Relaxed point defects in HgAgVO4 (Pnma)

Each is one defect in a periodic cell, named by the atoms that it adds and removes. Nearby atoms may have rearranged, and its site needn't be the most stable one. Unless it was free, the lattice is the bulk crystal's, which may come from another functional.

O in place of one V atom (Ag16Hg16O65V15, charge -1), loosely relaxed in r2SCAN:
112
Lattice="10.2169 -7.1677 0 -10.2169 -7.1677 0 0 -7.1677 -10.8935" pbc="T T T"
Hg -0.009 -14.285 -10.87
Ag -7.46 -12.563 -10.855
Hg 0.01 -10.744 -10.853
Ag 6.578 -16.202 -10.834
Hg -0.004 -7.214 -10.752
V 7.111 -12.704 -10.669
V -3.338 -12.603 -10.711
O -1.581 -12.598 -10.522
O -1.347 -19.971 -10.284
O 6.481 -11.217 -10.099
O -3.934 -14.033 -9.99
O 1.452 -18.337 -9.872
O -1.522 -15.935 -9.908
O 6.337 -14.032 -9.902
O -3.989 -11.185 -9.931
O -1.452 -9.091 -9.783
O 3.582 -16.108 -9.324
O 3.809 -8.882 -9.322
O 1.147 -13.692 -8.988
O 1.248 -10.88 -9.035
O -6.525 -12.856 -8.944
O 3.641 -12.384 -8.672
O -8.559 -13.786 -8.444
V 1.888 -12.34 -8.33
V -1.806 -16.109 -8.229
Hg 5.048 -14.377 -8.211
Ag -1.553 -12.508 -8.183
Ag 9.828 -12.503 -8.196
Hg 5.199 -10.799 -8.195
Ag 1.538 -17.197 -8.11
Hg -5.076 -10.802 -8.131
V -1.78 -9.005 -8.08
Ag 1.667 -8.861 -8.089
Hg -4.94 -14.423 -7.992
O -7.6 -12.888 -8.04
O -3.532 -16.289 -7.763
O -0.945 -17.457 -7.706
O -3.492 -8.944 -7.723
O -0.985 -7.644 -7.456
O -1.219 -14.688 -7.417
O -1.157 -10.439 -7.306
O -3.686 -12.629 -6.993
O 6.179 -12.567 -6.808
O 1.538 -12.344 -6.643
O 3.914 -14.747 -6.407
O -6.203 -10.48 -6.351
O 3.974 -10.144 -6.288
O 3.941 -7.326 -6.203
O 0.734 -5.085 -6.22
O 1.607 -16.257 -6.108
Hg 0.109 -14.344 -5.822
V -6.924 -9.015 -5.701
O 1.571 -8.781 -5.727
Ag 3.691 -12.451 -5.641
Ag -7.273 -12.467 -5.485
Hg -0.017 -10.679 -5.515
V 3.321 -8.783 -5.492
Ag -3.627 -8.939 -5.42
Hg -0.049 -7.062 -5.372
V -3.239 -12.601 -5.314
Ag 6.485 -9.054 -5.349
V 6.644 -12.635 -5.158
Hg 9.911 -10.761 -5.231
O -1.514 -12.601 -5.101
O -1.874 -5.593 -4.933
O -3.822 -11.16 -4.596
O -3.845 -14.025 -4.532
O 6.123 -11.173 -4.368
O 8.762 -9.218 -4.366
O -4.249 -6.901 -4.445
O -1.438 -8.888 -4.315
O 1.154 -13.957 -4.01
O -6.644 -8.97 -4.004
O 3.764 -8.834 -3.824
O 1.109 -11.036 -3.714
O 1.206 -6.619 -3.408
O 3.455 -12.517 -3.313
O 1.333 -3.831 -3.286
V 1.742 -12.558 -3.167
Hg -5.234 -10.676 -2.887
O 3.675 -5.296 -2.92
Ag -1.434 -12.707 -2.754
Ag 1.496 -8.895 -2.848
Ag -8.809 -8.78 -2.815
V -1.939 -8.983 -2.667
Hg 5.207 -7.13 -2.694
Hg 5.005 -10.722 -2.584
V 8.447 -9.101 -2.627
Hg -5.26 -7.14 -2.579
Ag -1.583 -5.437 -2.625
V 1.9 -5.266 -2.618
O -3.692 -9.064 -2.405
O 6.754 -8.964 -2.265
O -0.962 -14.895 -2.041
O -1.284 -10.431 -1.932
O -1.349 -7.608 -1.882
O -1.167 -3.33 -1.816
O 1.276 -12.753 -1.529
O -3.785 -5.407 -1.469
O -3.41 -12.8 -1.447
O 3.812 -10.353 -0.868
O -6.36 -10.137 -0.861
O 1.431 -5.312 -0.941
O 4.176 -7.538 -0.771
O -6.383 -7.293 -0.767
O 1.614 -8.584 -0.543
Hg 0.011 -10.666 -0.326
O 1.477 -1.545 -0.248
V 3.284 -8.866 -0.123
Ag 3.738 -5.287 -0.112
Ag -3.7 -9.019 -0.012
V -6.961 -8.782 -0.042

O in place of one V atom (Ag16Hg16O65V15, charge -3), loosely relaxed in r2SCAN:
112
Lattice="10.2169 -7.1677 0 -10.2169 -7.1677 0 0 -7.1677 -10.8935" pbc="T T T"
Ag -3.577 -16.218 -10.863
Ag 6.551 -16.139 -10.864
Ag 3.522 -12.557 -10.87
V 6.799 -12.548 -10.799
O -1.223 -12.491 -10.689
O -1.709 -19.642 -10.641
Hg 0.111 -18.045 -10.539
O -3.555 -13.965 -10.363
O -3.679 -11.187 -10.326
Ag -7.438 -12.8 -10.184
O 6.266 -14.022 -10.074
O 6.186 -11.15 -9.969
O -1.343 -16.109 -9.753
O -1.525 -9.186 -9.648
O -9.328 -13.959 -9.432
O 3.677 -9.071 -9.401
O 3.732 -15.866 -9.325
O 0.96 -13.641 -8.966
O 1.281 -10.883 -8.723
O 1.14 -17.714 -8.524
O 3.52 -12.561 -8.544
O -6.108 -12.519 -8.48
Ag 9.194 -12.704 -8.406
Hg -4.946 -14.213 -8.322
Ag -1.382 -12.713 -8.265
Ag 1.431 -8.565 -8.267
Hg -4.926 -10.837 -8.217
Hg 5.093 -10.735 -8.156
V -1.939 -16.101 -8.125
Hg 5.133 -14.353 -8.126
V 1.819 -12.379 -8.148
Ag 1.712 -15.576 -7.993
V -1.905 -9.157 -8.003
O -3.724 -15.88 -7.947
O -8.539 -11.568 -7.74
O -3.694 -9.167 -7.737
O -1.696 -17.616 -7.442
O -1.256 -10.549 -7.256
O -1.309 -7.704 -7.275
O -1.124 -14.879 -7.238
O 6.362 -12.711 -7.006
O -3.302 -12.661 -6.949
O -9.558 -12.13 -6.878
O 1.464 -12.511 -6.445
O 4 -10.319 -6.341
O 3.896 -14.706 -6.242
O 3.787 -7.503 -6.208
O -6.364 -10.325 -6.123
Ag -6.684 -12.504 -5.908
O 1.514 -9.042 -5.893
O 1.507 -16.028 -5.589
V 3.241 -8.958 -5.557
Hg -0.231 -17.776 -5.523
Ag 6.461 -9.067 -5.503
Hg -0.07 -7.253 -5.536
V 6.862 -12.649 -5.355
Ag 3.699 -12.502 -5.447
Hg 0.019 -10.802 -5.421
V -6.939 -8.914 -5.406
Hg 0.065 -14.294 -5.339
V -3.136 -12.657 -5.271
Ag -3.65 -9.006 -5.306
O -1.617 -5.478 -5.152
O -1.414 -12.659 -4.808
O 6.253 -11.201 -4.657
O -3.887 -14.079 -4.627
O -3.863 -11.225 -4.649
O -3.964 -6.873 -4.529
O 8.79 -9.06 -4.377
O -1.343 -9.136 -4.246
O 3.661 -9.015 -3.875
O -6.408 -8.904 -3.754
O 1.16 -6.823 -3.794
O 1.253 -11.102 -3.564
O 1.133 -3.997 -3.565
O 1.217 -13.911 -3.342
O 3.553 -5.378 -3.349
O 3.66 -12.499 -3.089
V 1.837 -5.43 -2.981
Hg -5.11 -10.803 -2.835
Ag -8.752 -8.981 -2.819
Hg 5.047 -7.167 -2.84
Ag -1.304 -5.419 -2.844
V 1.918 -12.457 -2.747
Hg 5.107 -10.795 -2.667
V 8.311 -9.049 -2.699
Ag 1.504 -8.935 -2.73
V -1.744 -9.045 -2.562
Hg -5.042 -7.175 -2.565
Ag -1.403 -12.453 -2.467
O 6.576 -9.019 -2.442
O -3.489 -9.084 -2.326
O -1.306 -3.255 -1.952
O -1.158 -7.553 -1.941
O 8.954 -7.62 -1.929
O -3.53 -5.383 -1.842
O -1.024 -10.333 -1.691
O -3.839 -12.535 -1.585
O 1.507 -5.548 -1.295
O 1.538 -12.29 -1.089
O 3.902 -7.464 -0.967
O -6.149 -10.48 -0.885
O -6.362 -7.64 -0.866
O 4.063 -10.238 -0.728
O 1.57 -2.151 -0.495
O 1.573 -8.956 -0.352
V -6.909 -9.113 -0.167
Hg 10.093 -7.315 -0.194
V -3.009 -5.368 -0.184
V 3.328 -8.85 -0.104
Hg 0.07 -7.266 -0.046
Hg 0.159 -3.683 -0.002

O in place of one V atom (Ag16Hg16O65V15, charge -5), loosely relaxed in r2SCAN:
112
Lattice="10.2169 -7.1677 0 -10.2169 -7.1677 0 0 -7.1677 -10.8935" pbc="T T T"
Hg 0.126 -10.773 -10.889
Ag -3.746 -16.227 -10.848
Hg 0.131 -14.317 -10.759
O -1.284 -12.552 -10.69
V 6.966 -12.603 -10.672
O -1.538 -19.842 -10.581
O -3.718 -13.933 -10.459
O -3.683 -11.154 -10.438
Ag -7.416 -12.505 -10.323
O -8.399 -14.772 -9.962
O 6.37 -14.039 -9.902
O 6.443 -11.18 -9.844
O -1.539 -15.86 -9.735
O -1.429 -9.148 -9.723
O 1.126 -18.238 -9.514
O 3.792 -16.057 -9.358
O 3.829 -9.026 -9.328
O 0.822 -11.567 -8.852
O 1.267 -14.297 -8.719
Ag 9.855 -12.726 -8.584
O -6.053 -12.465 -8.566
O 3.466 -12.539 -8.615
Hg -4.934 -14.191 -8.303
Ag -1.504 -12.444 -8.291
Hg -4.876 -10.766 -8.304
Hg 5.021 -14.33 -8.207
V 1.775 -12.783 -8.153
Hg 4.999 -10.697 -8.201
V -1.952 -15.957 -8.08
V -1.86 -8.983 -8.08
Ag 1.417 -16.922 -7.907
Ag 1.575 -8.114 -7.904
O -3.732 -15.897 -7.802
O -3.642 -9.072 -7.802
O -1.27 -7.515 -7.483
O -1.382 -17.403 -7.416
O -1.286 -14.592 -7.26
O -8.803 -12.881 -7.18
O -1.189 -10.307 -7.202
O 6.103 -12.463 -6.938
O -3.378 -12.421 -6.901
O 3.9 -14.733 -6.351
O 1.467 -12.682 -6.431
O 3.86 -10.322 -6.305
O -6.264 -10.35 -6.173
O 3.997 -7.535 -6.15
Ag -6.685 -12.518 -6.043
O 1.512 -16.18 -5.819
O 1.526 -8.842 -5.807
O 1 -5.54 -5.796
Hg 0.133 -10.766 -5.586
Hg -0.032 -14.345 -5.475
Ag 3.673 -12.524 -5.547
Hg 10.024 -10.753 -5.472
V -6.948 -8.947 -5.536
V 3.268 -8.915 -5.504
Ag -3.796 -8.898 -5.41
Ag 6.461 -8.93 -5.405
V 6.653 -12.472 -5.31
V -3.172 -12.456 -5.22
Hg -0.295 -7.195 -5.187
O -1.847 -5.272 -5.182
O -1.462 -12.475 -4.848
O -3.85 -13.911 -4.578
O -4.099 -6.767 -4.561
O -3.887 -11.047 -4.49
O 6.082 -11.033 -4.52
O -1.374 -16.151 -4.314
O -1.448 -8.841 -4.338
O -6.526 -8.87 -3.863
O 3.692 -8.979 -3.822
O 1.122 -11.154 -3.685
O 1.152 -14.052 -3.607
O 0.874 -4.193 -3.329
O 3.543 -12.55 -3.238
O 1.283 -6.97 -3.25
O 3.532 -5.298 -3.194
V 1.815 -12.585 -2.963
Ag -8.812 -9.08 -2.963
Hg 5.011 -7.069 -2.843
Ag -1.264 -5.299 -2.82
Hg -5.182 -10.702 -2.737
Ag 1.514 -9.165 -2.71
V 1.844 -5.477 -2.688
Ag -1.632 -12.505 -2.552
Hg 5.061 -10.744 -2.608
V -1.865 -8.85 -2.631
V 8.333 -8.911 -2.641
Hg -5.161 -7.1 -2.6
O -3.575 -8.858 -2.388
O 6.607 -8.827 -2.445
O -1.242 -10.298 -1.877
O -1.232 -7.489 -1.878
O -3.484 -5.365 -1.934
O -1.23 -14.673 -1.836
O -1.371 -3.127 -1.835
O -3.788 -12.548 -1.428
O 1.466 -12.523 -1.32
O 1.639 -5.472 -0.97
O 3.917 -10.295 -0.864
O -6.418 -7.487 -0.872
O -5.896 -10.16 -0.757
O 4.152 -7.451 -0.821
O 1.742 -2.418 -0.774
O 1.677 -8.645 -0.442
V -3.044 -5.382 -0.251
Hg -0.074 -10.574 -0.156
Hg -10.056 -7.399 -0.243
V -6.985 -8.891 -0.059
V 3.383 -8.826 -0.124
Ag 3.81 -5.167 -0.052
Ag 6.614 -8.918 -0.01

O in place of one V atom (Ag16Hg16O65V15, charge -2, atomic moments summing to 0.9 μB), loosely relaxed in r2SCAN:
112
Lattice="10.2169 -7.1677 0 -10.2169 -7.1677 0 0 -7.1677 -10.8935" pbc="T T T"
Ag -3.595 -16.203 -10.867
Ag 6.555 -16.12 -10.853
Ag 3.505 -12.571 -10.873
Hg 0.15 -10.822 -10.883
O -1.228 -12.48 -10.705
V 6.812 -12.532 -10.745
Hg 0.113 -17.988 -10.609
O -1.689 -19.635 -10.491
O -3.55 -13.958 -10.36
O -3.678 -11.174 -10.324
Ag -7.43 -12.737 -10.216
O 6.244 -14 -10.05
O 6.156 -11.13 -9.963
O -1.348 -16.134 -9.768
O -1.495 -9.143 -9.66
O -9.373 -13.816 -9.357
O 3.65 -9.029 -9.396
O 3.733 -15.885 -9.328
O 0.932 -13.614 -8.972
O 1.297 -10.854 -8.735
O 1.178 -17.696 -8.562
O -6.117 -12.58 -8.52
O 3.503 -12.575 -8.544
Ag 9.33 -12.656 -8.381
Hg -4.926 -14.259 -8.323
Ag -1.399 -12.738 -8.258
Ag 1.486 -8.509 -8.283
V 1.806 -12.36 -8.155
Hg -4.946 -10.867 -8.247
Hg 5.058 -10.746 -8.152
V -1.919 -16.161 -8.136
Hg 5.119 -14.366 -8.106
Ag 1.698 -15.546 -8.008
V -1.907 -9.154 -8.017
O -3.696 -15.929 -7.93
O -8.496 -11.546 -7.777
O -3.699 -9.187 -7.764
O -1.629 -17.691 -7.465
O -1.113 -14.932 -7.263
O -1.258 -10.549 -7.287
O -1.299 -7.713 -7.269
O 6.364 -12.709 -7.009
O -3.333 -12.665 -6.95
O -9.49 -12.125 -6.927
O 1.445 -12.501 -6.45
O 3.978 -10.334 -6.339
O 3.882 -14.711 -6.23
O 3.797 -7.519 -6.206
O -6.356 -10.331 -6.147
Ag -6.596 -12.516 -5.891
O 1.499 -9.035 -5.898
O 1.491 -16.05 -5.61
V 3.23 -8.967 -5.555
Hg -0.236 -17.77 -5.514
Ag 6.457 -9.065 -5.486
Hg -0.124 -7.297 -5.474
V 6.878 -12.645 -5.366
Ag 3.688 -12.512 -5.441
Hg 0.029 -10.807 -5.429
V -6.949 -8.934 -5.416
Hg 0.066 -14.299 -5.344
V -3.14 -12.658 -5.272
Ag -3.665 -9.021 -5.323
O -1.59 -5.447 -5.181
O -1.41 -12.661 -4.833
O 6.258 -11.208 -4.661
O -3.888 -14.075 -4.608
O -3.863 -11.233 -4.632
O -3.927 -6.878 -4.538
O -1.445 -16.192 -4.366
O -1.355 -9.167 -4.253
O 3.657 -9.034 -3.876
O -6.416 -8.927 -3.766
O 1.165 -6.834 -3.78
O 1.125 -4.005 -3.625
O 1.241 -11.134 -3.522
O 1.242 -13.929 -3.347
O 3.555 -5.373 -3.345
O 3.659 -12.501 -3.076
V 1.834 -5.424 -2.998
Hg -5.112 -10.814 -2.803
Ag -8.739 -9.011 -2.825
Hg 5.048 -7.173 -2.835
Ag -1.323 -5.424 -2.842
V 1.925 -12.484 -2.727
Hg 5.117 -10.79 -2.66
Ag 1.511 -8.951 -2.737
V 8.322 -9.032 -2.682
V -1.763 -9.066 -2.57
Hg -5.039 -7.179 -2.593
Ag -1.451 -12.474 -2.485
O 6.587 -9.019 -2.411
O -3.506 -9.092 -2.331
O -1.164 -7.579 -1.956
O -1.279 -3.249 -1.968
O 8.979 -7.61 -1.902
O -3.54 -5.378 -1.843
O -1.05 -10.366 -1.703
O -3.779 -12.519 -1.537
O 1.494 -5.505 -1.312
O 1.53 -12.356 -1.046
O 3.916 -7.482 -0.971
O -6.206 -10.47 -0.877
O -6.359 -7.631 -0.878
O 4.012 -10.272 -0.728
O 1.528 -2.061 -0.472
O 1.56 -8.933 -0.349
V -6.934 -9.084 -0.167
Hg 10.082 -7.275 -0.153
V -3.015 -5.359 -0.185
V 3.323 -8.86 -0.104
Hg 0.067 -7.235 -0.064

O in place of one V atom (Ag16Hg16O65V15, charge -4, atomic moments summing to 0.9 μB), loosely relaxed in r2SCAN:
112
Lattice="10.2169 -7.1677 0 -10.2169 -7.1677 0 0 -7.1677 -10.8935" pbc="T T T"
Ag 6.556 -16.097 -10.892
Ag -3.714 -16.235 -10.829
Hg 0.134 -14.309 -10.765
O -1.279 -12.53 -10.722
V 6.959 -12.629 -10.625
O -1.549 -19.916 -10.462
O -3.682 -13.956 -10.442
O -3.697 -11.173 -10.402
Ag -7.404 -12.516 -10.263
O -8.401 -14.812 -9.978
O 6.288 -14.04 -9.869
O 6.46 -11.175 -9.839
O -1.475 -9.146 -9.752
O -1.451 -15.855 -9.713
O 0.951 -18.399 -9.395
O 3.747 -16.111 -9.33
O 3.859 -9.039 -9.346
O 0.776 -11.62 -8.862
O 1.315 -14.331 -8.705
Ag 9.938 -12.801 -8.583
O 3.447 -12.501 -8.594
O -6.052 -12.476 -8.512
Hg -4.891 -14.187 -8.293
Ag -1.483 -12.349 -8.271
Hg -4.87 -10.756 -8.284
Ag 1.473 -16.626 -8.2
Hg 4.987 -14.334 -8.164
Hg 5.044 -10.692 -8.186
V -1.879 -15.913 -8.058
V 1.77 -12.788 -8.136
V -1.853 -8.906 -8.117
Ag 1.598 -8.308 -7.965
O -3.665 -15.886 -7.809
O -3.623 -9.049 -7.789
O -1.265 -7.378 -7.601
O -1.268 -17.33 -7.356
O -1.255 -14.523 -7.26
O -1.122 -10.162 -7.209
O 1.396 -5.778 -7.241
O -3.358 -12.364 -6.916
O 6.166 -12.438 -6.929
O 3.826 -14.742 -6.363
O 1.462 -12.668 -6.416
O 3.899 -10.326 -6.305
O -6.368 -10.366 -6.224
O 3.98 -7.54 -6.166
Ag -6.681 -12.539 -6.027
O 0.949 -5.61 -5.906
O 1.441 -16.204 -5.77
O 1.53 -8.888 -5.848
Hg 0.137 -10.776 -5.559
Ag 3.695 -12.523 -5.538
V -7.014 -8.968 -5.542
V 3.272 -8.928 -5.514
Hg -0.036 -14.316 -5.425
Hg 10.049 -10.711 -5.437
Ag -3.827 -8.887 -5.407
Ag 6.465 -8.902 -5.41
V 6.715 -12.446 -5.307
V -3.176 -12.422 -5.23
Hg -0.325 -7.255 -5.239
O -1.773 -5.236 -5.158
O -1.462 -12.419 -4.843
O -3.849 -13.875 -4.615
O -4.054 -6.745 -4.577
O -3.937 -11.031 -4.497
O 6.126 -11.018 -4.517
O -1.434 -16.058 -4.303
O -1.465 -8.85 -4.346
O -6.518 -8.898 -3.89
O 3.684 -8.983 -3.831
O 1.156 -14.035 -3.55
O 1.14 -11.162 -3.639
O 0.885 -4.207 -3.397
O 1.272 -6.987 -3.341
O 3.57 -12.555 -3.228
O 3.536 -5.349 -3.224
V 1.845 -12.577 -2.913
Ag -8.786 -9.072 -2.94
Hg 4.986 -7.072 -2.833
Ag -1.282 -5.286 -2.796
Hg -5.172 -10.711 -2.726
Ag 1.521 -9.149 -2.697
V 1.835 -5.511 -2.747
Ag -1.68 -12.488 -2.561
Hg 5.071 -10.738 -2.619
V 8.283 -8.856 -2.637
V -1.854 -8.842 -2.626
Hg -5.145 -7.106 -2.625
O -3.559 -8.846 -2.363
O 6.55 -8.76 -2.419
O -1.215 -10.286 -1.879
O -1.213 -7.476 -1.895
O -3.52 -5.361 -1.913
O -1.414 -3.095 -1.88
O -1.248 -14.64 -1.818
O -3.743 -12.582 -1.392
O 1.524 -12.503 -1.259
O 1.609 -5.529 -1.035
O 3.934 -10.287 -0.862
O -6.406 -7.54 -0.896
O -5.888 -10.213 -0.762
O 4.063 -7.452 -0.78
O 1.755 -2.48 -0.772
O 1.617 -8.752 -0.389
Hg -10.023 -7.438 -0.297
V -3.053 -5.386 -0.238
Hg -0.124 -10.661 -0.134
V -6.967 -8.927 -0.069
V 3.346 -8.854 -0.103
Ag 3.765 -5.182 -0.039
Hg 0.12 -3.628 -0.043

O in place of one V atom (Ag16Hg16O65V15, charge +2, atomic moments summing to 0.9 μB), loosely relaxed in r2SCAN:
112
Lattice="10.2169 -7.1677 0 -10.2169 -7.1677 0 0 -7.1677 -10.8935" pbc="T T T"
Ag 6.649 -16.089 -10.853
Hg 0.022 -14.241 -10.864
Ag -3.487 -16.115 -10.812
V -3.318 -12.525 -10.638
V 7.134 -12.63 -10.518
O -1.581 -12.541 -10.393
O -1.311 -19.969 -10.051
O -3.957 -13.958 -9.921
O 6.265 -13.962 -9.867
O -3.967 -11.074 -9.896
O 6.529 -11.131 -9.942
O -1.33 -8.798 -9.794
O -1.423 -15.845 -9.689
O 3.568 -16.111 -9.367
O 3.743 -9.18 -9.448
O -6.577 -12.964 -9.15
O 0.763 -18.235 -9.058
O 1.123 -11.166 -9.058
O -8.461 -14.196 -9.015
O 1.22 -14.034 -8.858
O -7.808 -13.093 -8.585
O 3.569 -12.466 -8.593
Ag 1.2 -16.233 -8.459
V 1.85 -12.539 -8.267
Ag 9.861 -12.55 -8.203
Hg -5.088 -10.72 -8.164
Ag 1.798 -9.116 -8.179
Hg 5.076 -14.34 -8.111
Hg 5.213 -10.793 -8.144
V -1.7 -8.704 -8.118
V -1.891 -15.926 -8.017
Hg -4.998 -14.312 -8.029
Ag -1.453 -12.284 -8.027
O -3.393 -8.836 -7.777
O -3.641 -16.062 -7.695
O -1.073 -7.185 -7.461
O -1.252 -17.317 -7.367
O -0.962 -10.056 -7.351
O -1.265 -14.511 -7.203
O -3.617 -12.497 -6.964
O 6.348 -12.514 -6.896
O 1.498 -12.414 -6.593
O -6.339 -10.504 -6.516
O 0.691 -5.266 -6.494
O 3.841 -14.746 -6.407
O 3.919 -10.211 -6.369
O 3.833 -7.344 -6.382
O 1.505 -16.234 -6.104
O 1.532 -8.87 -5.883
V -7.003 -9.052 -5.77
Ag -7.364 -12.512 -5.705
V 3.273 -8.826 -5.61
Hg 0 -14.328 -5.522
Ag 3.603 -12.473 -5.466
Hg 0.014 -10.68 -5.456
Ag -3.55 -8.966 -5.46
V -3.266 -12.495 -5.283
Hg 10.004 -10.772 -5.337
Ag 6.568 -9.006 -5.306
Hg -0.177 -7.136 -5.305
V 6.703 -12.564 -5.227
O -1.544 -12.393 -4.979
O -1.827 -5.412 -4.868
O -3.86 -13.948 -4.556
O -3.988 -11.083 -4.582
O -4.185 -6.875 -4.58
O 6.016 -11.142 -4.501
O 8.826 -9.179 -4.298
O -1.407 -8.897 -4.267
O -6.662 -9.093 -4.093
O 3.697 -8.856 -3.948
O 1.175 -14.017 -3.781
O 1.174 -11.159 -3.619
O 1.087 -6.836 -3.468
O 1.134 -4.037 -3.406
O 3.516 -5.46 -3.245
O 3.484 -12.6 -3.028
V 1.746 -12.619 -2.923
Hg -5.234 -10.776 -2.87
Ag -8.754 -8.992 -2.917
Ag 1.517 -9.012 -2.826
Hg 5.149 -7.115 -2.765
V 1.816 -5.451 -2.755
Hg 5.035 -10.68 -2.656
Hg -5.111 -7.275 -2.73
Ag -1.462 -12.559 -2.644
V -1.817 -8.96 -2.572
V 8.424 -9.033 -2.603
Ag -1.615 -5.364 -2.569
O -3.529 -9.088 -2.28
O 6.7 -8.946 -2.312
O -1.089 -14.763 -2.024
O -1.053 -10.37 -1.858
O -1.286 -7.538 -1.814
O -1.179 -3.227 -1.733
O -3.762 -5.354 -1.391
O -3.32 -12.676 -1.296
O 1.244 -12.697 -1.266
O -6.268 -10.464 -0.991
O 1.502 -5.482 -1.035
O 3.878 -10.429 -0.85
O -6.144 -7.63 -0.89
O 4.135 -7.591 -0.872
O 1.588 -8.796 -0.482
O 1.6 -1.758 -0.492
Ag -6.587 -5.433 -0.431
V -6.881 -9.057 -0.209
V 3.298 -8.92 -0.155
Hg -10.111 -7.224 -0.079
Hg -0.088 -10.674 -0.038
Ag 3.702 -5.444 -0.031
Hg 0.052 -3.613 -0.005

Ag in place of one O atom (Ag17Hg16O63V16, charge +1), loosely relaxed in r2SCAN:
112
Lattice="10.2169 -7.1677 0 -10.2169 -7.1677 0 0 -7.1677 -10.8935" pbc="T T T"
Ag -3.569 -16.165 -10.857
Ag 6.693 -16.162 -10.785
V 6.904 -12.532 -10.764
V -3.334 -12.558 -10.703
O -1.582 -19.584 -10.497
O -1.618 -12.58 -10.456
Hg 0.147 -6.941 -10.274
O -4.008 -14.008 -9.996
O 6.333 -13.974 -9.99
O 6.197 -11.142 -10.043
O -3.972 -11.138 -9.942
O -1.431 -16.222 -9.692
O -1.389 -9.034 -9.589
O 3.815 -9.188 -9.515
O 3.681 -16.205 -9.4
O 1.21 -14.11 -9.219
O 1.051 -11.296 -9.181
O 1.017 -18.159 -9.109
Ag 2.332 -7.673 -8.922
O 3.533 -12.572 -8.696
O -6.895 -12.498 -8.66
V 1.813 -12.69 -8.444
V -8.58 -12.372 -8.379
Ag 1.574 -16.13 -8.21
Hg 5.125 -14.335 -8.24
Hg -5.106 -10.741 -8.173
Hg -4.898 -14.301 -8.119
Ag -1.469 -12.52 -8.13
Ag 8.682 -12.506 -8.088
Hg 5.128 -10.775 -8.144
V -1.765 -16.171 -8.005
V -1.791 -8.963 -7.938
O -3.479 -16.199 -7.665
O -3.514 -8.923 -7.705
Ag 1.329 -9.87 -7.634
O -1.123 -14.712 -7.345
O -1.098 -7.504 -7.295
O -1.097 -17.555 -7.196
O -1.17 -10.395 -7.14
O -3.612 -12.508 -7.006
O 6.496 -12.441 -6.951
O 1.429 -12.708 -6.782
O 1.25 -5.334 -6.747
O 3.971 -7.493 -6.538
O 3.991 -14.721 -6.436
O -6.289 -10.429 -6.42
O 3.933 -10.364 -6.325
O 1.59 -16.091 -5.907
O 1.636 -8.809 -5.822
V -6.894 -8.963 -5.685
Ag -6.706 -12.562 -5.562
Ag 3.534 -12.569 -5.554
V 3.375 -8.884 -5.645
Hg 0.014 -14.304 -5.497
Ag -3.722 -8.834 -5.388
Hg -0.101 -7.12 -5.419
V -3.301 -12.525 -5.313
V 6.856 -12.438 -5.266
Hg 10.145 -10.652 -5.318
Ag 6.799 -8.884 -5.295
Hg -0.234 -10.7 -5.221
O -1.644 -5.316 -4.977
O -1.597 -12.614 -4.923
O -4.049 -13.91 -4.64
O -3.924 -11.051 -4.636
O -4.054 -6.679 -4.558
O 6.251 -10.998 -4.502
O -1.533 -8.814 -4.323
O -1.271 -15.922 -4.084
O -6.492 -8.945 -4.029
O 3.81 -8.803 -3.998
O 1.236 -10.974 -3.743
O 1.059 -6.737 -3.65
O 1.124 -13.844 -3.641
O 1.171 -3.877 -3.612
O 3.527 -12.485 -3.205
O 3.498 -5.44 -3.242
V 1.807 -12.425 -2.948
Hg -5.055 -10.784 -2.869
V 1.782 -5.346 -2.918
Ag -8.719 -8.81 -2.814
Ag 1.653 -8.843 -2.828
Hg 5.178 -10.688 -2.681
Hg -5.155 -7.122 -2.749
Hg 5.141 -7.119 -2.695
V -1.864 -8.921 -2.629
Ag -1.584 -5.391 -2.629
Ag -1.433 -12.761 -2.541
V 8.516 -8.843 -2.406
O -3.567 -8.888 -2.302
O 6.772 -8.775 -2.218
O -1.245 -10.421 -2.065
O -1.153 -7.556 -1.822
O -1.212 -3.241 -1.817
O -3.707 -12.58 -1.545
O 9.255 -7.604 -1.486
O -3.733 -5.376 -1.472
O 1.389 -12.347 -1.289
O 1.427 -5.385 -1.243
O -6.178 -10.517 -1.096
O -6.245 -7.622 -0.965
O 4.014 -10.447 -0.914
O 3.955 -7.605 -0.879
O 1.582 -9.063 -0.511
O 1.692 -1.955 -0.521
V -6.825 -9.122 -0.312
Hg -0.092 -10.675 -0.177
V 3.31 -9.035 -0.184
Hg 0.005 -7.193 -0.073
Ag -6.83 -5.49 -0.106
Ag 3.622 -5.424 -0.149
Hg -0.018 -3.564 -0.079
